Relaxed structures: Pnma ThSe2(101) on F-43m ZnTe(110)

1 cell of ThSe2(101) on 2 of ZnTe(110), with [010] along [1-10]; the film is strained by +2.7% and −2.9% in the plane and +0.2% along its normal. The learned potential PET-MAD placed the film on the substrate, for up to three pairs of terminations. DFT then relaxed up to 6 Å on each side of the interface, with the rest of the substrate held and the rest of the film rigid, and the same atoms of each slab alone.

The interface (32 Se, 18 Te, 16 Th and 18 Zn atoms), relaxed in r2SCAN+rVV10:
84
Lattice="4.303 0 0 0 12.1707 0 0 0 57.6" pbc="T T F"
Te 2.148 4.4 6.671
Te 2.148 10.485 6.671
Zn 4.298 5.62 7.399
Zn 4.298 11.705 7.399
Zn 2.15 3.059 8.932
Zn 2.15 9.144 8.932
Te 4.3 1.528 9.036
Te 4.3 7.613 9.036
Te 2.152 4.547 11.14
Te 2.152 10.633 11.14
Zn 0.001 6.075 11.183
Zn 0.001 12.16 11.183
Te 0 1.521 13.306
Zn 2.151 3.043 13.306
Te 0 7.607 13.306
Zn 2.151 9.128 13.306
Zn 0 0 15.457
Te 2.151 4.564 15.457
Zn 0 6.085 15.457
Te 2.151 10.649 15.457
Te 0 1.521 17.609
Zn 2.151 3.043 17.609
Te 0 7.607 17.609
Zn 2.151 9.128 17.609
Zn 4.302 12.129 19.71
Te 2.151 4.563 19.786
Zn 4.302 6.095 19.759
Te 2.15 10.62 19.78
Te 4.301 1.46 21.847
Zn 2.149 2.955 21.898
Te 4.301 7.696 21.882
Zn 2.149 9.26 22.076
Zn 4.297 5.782 23.564
Zn 4.3 11.945 23.894
Te 2.146 4.483 24.112
Te 2.149 10.536 24.328
Se 4.295 1.755 25.537
Th 2.143 2.856 27.045
Se 4.293 5.256 27.258
Se 4.292 8.813 27.958
Th 2.142 6.87 28.727
Se 4.293 1.355 28.816
Se 2.14 3.988 29.794
Th 4.292 10.952 30.145
Se 2.14 9.109 30.588
Se 4.291 6.34 31.134
Se 2.14 0.461 31.486
Th 4.291 2.964 31.471
Th 2.139 7.458 33.017
Se 4.293 9.992 33.062
Se 2.14 4.191 33.41
Se 4.292 1.428 33.977
Th 2.139 11.667 34.514
Se 4.291 6.541 34.768
Se 2.141 8.946 35.621
Th 4.292 3.817 35.877
Se 2.139 1.886 36.412
Se 4.291 11.284 36.98
Se 2.14 5.484 37.328
Th 4.292 8.029 37.373
Th 2.139 0.306 38.864
Se 4.293 2.84 38.909
Se 2.14 9.21 39.257
Se 4.292 6.447 39.824
Th 2.139 4.515 40.361
Se 4.291 11.56 40.614
Se 2.141 1.794 41.468
Th 4.292 8.836 41.724
Se 2.139 6.904 42.259
Se 4.291 4.132 42.827
Th 4.292 0.877 43.219
Se 2.14 10.503 43.175
Th 2.14 5.357 44.759
Se 4.294 7.834 44.784
Se 2.139 1.977 45.097
Se 4.295 11.358 45.647
Th 2.141 9.527 46.095
Se 4.293 4.328 46.423
Th 4.293 1.433 47.51
Se 2.146 7.003 47.543
Se 2.146 11.637 48.316
Se 2.134 3.025 48.976
Th 4.302 5.44 49.214
Se 2.155 6.054 50.925

The strained slab of Pnma ThSe2(101) alone (32 Se and 16 Th atoms), relaxed in r2SCAN+rVV10:
48
Lattice="4.303 0 0 0 12.1707 0 0 0 40.32" pbc="T T F"
Se 4.29 2.273 7.383
Th 2.138 2.877 9.084
Se 4.287 5.3 9.336
Se 4.287 8.844 10.012
Se 4.288 1.309 10.749
Th 2.137 6.874 10.761
Se 2.136 3.973 11.848
Th 4.288 10.944 12.17
Se 2.136 9.108 12.638
Se 4.286 6.334 13.183
Se 2.136 0.47 13.504
Th 4.287 2.95 13.497
Th 2.133 7.446 15.058
Se 4.287 9.979 15.103
Se 2.134 4.178 15.451
Se 4.286 1.416 16.018
Th 2.133 11.655 16.555
Se 4.285 6.529 16.808
Se 2.135 8.933 17.662
Th 4.287 3.804 17.918
Se 2.133 1.873 18.453
Se 4.286 11.271 19.021
Se 2.134 5.472 19.369
Th 4.286 8.016 19.413
Th 2.133 0.294 20.904
Se 4.287 2.827 20.95
Se 2.134 9.197 21.298
Se 4.286 6.435 21.865
Th 2.133 4.503 22.401
Se 4.285 11.547 22.655
Se 2.135 1.781 23.508
Th 4.287 8.823 23.765
Se 2.133 6.892 24.299
Se 4.286 4.119 24.868
Se 2.134 10.491 25.216
Th 4.286 0.864 25.26
Th 2.134 5.344 26.799
Se 4.289 7.821 26.825
Se 2.134 1.964 27.137
Se 4.29 11.346 27.688
Th 2.135 9.514 28.136
Se 4.287 4.315 28.464
Th 4.288 1.421 29.55
Se 2.141 6.991 29.584
Se 2.14 11.624 30.357
Se 2.129 3.012 31.016
Th 4.297 5.427 31.255
Se 2.15 6.042 32.966
